Relaxed point defects in Hf4GaC2 (Cmcm)

Each is one defect in a periodic cell, named by the atoms that it adds and removes. Nearby atoms may have rearranged, and its site needn't be the most stable one. Unless it was free, the lattice is the bulk crystal's, which may come from another functional.

One interstitial C atom (C21Ga10Hf40), relaxed in r2SCAN with the lattice free:
71
Lattice="8.4009 -5.6322 0 16.8019 0 0 0 0 11.6678" pbc="T T T"
Hf 11.761 -5.63 0.004
Hf 25.193 -5.63 0.004
C 18.477 -1.551 0.712
C 5.054 -1.536 0.703
C 8.409 -1.515 0.683
C 11.743 -1.515 0.683
C 15.098 -1.536 0.703
Hf 6.753 -2.943 1.235
Hf 13.399 -2.943 1.235
Hf 10.076 -2.944 1.261
Hf 16.784 -2.939 1.259
Hf 20.17 -2.939 1.259
Ga 8.396 -4.415 2.914
Ga 11.756 -4.415 2.914
Ga 15.092 -4.387 2.914
Ga 18.477 -4.397 2.914
Ga 21.862 -4.387 2.914
Hf 1.675 -0.89 2.914
Hf 5.05 -0.882 2.914
Hf 8.395 -0.867 2.914
Hf 11.757 -0.867 2.914
Hf 15.102 -0.882 2.914
Hf 6.753 -2.943 4.592
Hf 10.076 -2.944 4.567
Hf 13.399 -2.943 4.592
Hf 16.784 -2.939 4.568
Hf 20.17 -2.939 4.568
C 18.477 -1.551 5.115
C 5.054 -1.536 5.124
C 8.409 -1.515 5.144
C 11.743 -1.515 5.144
C 15.098 -1.536 5.124
Hf 11.761 -5.63 5.824
Hf 18.477 -5.613 5.831
Hf 25.193 -5.63 5.824
Hf 6.729 -0.007 5.841
Hf 13.423 -0.007 5.841
C 10.076 -4.206 6.424
C 6.727 -4.123 6.531
C 13.425 -4.123 6.531
C 16.785 -4.073 6.511
C 20.169 -4.073 6.511
Hf 5.078 -2.69 7.068
Hf 8.467 -2.709 7.122
Hf 11.684 -2.709 7.122
Hf 15.074 -2.69 7.068
Hf 18.477 -2.667 7.069
Hf 10.076 -4.923 8.748
Hf 13.47 -4.798 8.748
Hf 23.484 -4.798 8.748
Hf 16.737 -4.641 8.748
Hf 20.217 -4.641 8.748
C 10.076 -2.825 8.748
Ga 3.42 -1.311 8.748
Ga 16.731 -1.311 8.748
Ga 6.766 -1.22 8.748
Ga 13.386 -1.22 8.748
Ga 10.076 -0.927 8.748
Hf 5.078 -2.69 10.427
Hf 8.467 -2.709 10.373
Hf 11.684 -2.709 10.373
Hf 15.074 -2.69 10.427
Hf 18.477 -2.667 10.427
C 6.727 -4.123 10.964
C 13.425 -4.123 10.964
C 16.785 -4.073 10.984
C 20.169 -4.073 10.984
C 10.076 -4.206 11.071
Hf 18.477 -5.613 11.664
Hf 6.729 -0.007 11.654
Hf 13.423 -0.007 11.654
